Relaxed surfaces of Dy2W3O12 (R-3c)

Miller indices refer to the conventional cell with roughly a = 10.0 Å, c = 25.9 Å. A slab's termination, or an adsorbate's site, needn't be the most stable one. Unless it was free, the lattice is the bulk crystal's, which may come from another functional.

A (01-12) slab (8 Dy, 48 O and 12 W atoms), relaxed in r2SCAN:
68
Lattice="10.0031 0 0 0 10.3547 0 0 0 29.5344" pbc="T T F"
O 4.222 2.01 7.705
O 0.78 7.188 7.705
W 3.509 1.374 9.122
O 1.733 1.713 9.12
W 1.493 6.551 9.122
O 3.269 6.89 9.12
O 1.169 4.777 9.206
O 3.832 9.955 9.206
Dy 0.122 2.972 9.838
Dy 4.879 8.149 9.838
O 8.265 4.259 9.95
O 6.74 9.437 9.95
O 8.742 1.213 10.067
O 6.263 6.391 10.067
O 4.253 2.172 10.551
O 0.748 7.35 10.551
W 7.745 0.087 11.014
W 7.26 5.264 11.014
O 0.614 3.181 11.934
O 4.387 8.358 11.934
O 6.219 4.214 12
O 8.785 9.391 12
O 6.684 1.016 12.09
O 8.32 6.193 12.09
Dy 4.997 2.439 12.6
Dy 0.005 7.616 12.6
O 3.809 0.567 13.168
O 3.194 3.657 13.187
O 1.193 5.744 13.168
O 1.807 8.835 13.187
W 1.459 4 13.287
W 3.543 9.178 13.287
O 5.815 2.46 14.713
O 9.19 7.638 14.713
O 0.813 3.408 14.822
O 4.188 8.586 14.822
W 6.46 1.868 16.248
W 8.545 7.045 16.248
O 8.196 2.211 16.347
O 6.809 7.389 16.347
O 6.194 0.125 16.366
O 8.811 5.302 16.366
Dy 9.998 3.43 16.935
Dy 5.007 8.607 16.935
O 1.683 4.853 17.445
O 3.319 10.03 17.445
O 1.218 1.655 17.535
O 3.784 6.832 17.535
O 5.616 2.688 17.6
O 9.389 7.865 17.6
W 2.258 0.605 18.52
W 2.743 5.782 18.52
O 9.255 3.696 18.983
O 5.75 8.874 18.983
O 3.74 4.655 19.468
O 1.262 9.833 19.468
O 3.263 1.609 19.584
O 1.738 6.787 19.584
Dy 5.124 2.897 19.696
Dy 9.881 8.074 19.696
O 6.171 1.091 20.329
O 8.834 6.268 20.329
O 6.734 4.156 20.415
W 8.51 4.495 20.412
O 8.27 9.333 20.415
W 6.495 9.672 20.412
O 9.223 3.858 21.829
O 5.781 9.035 21.829
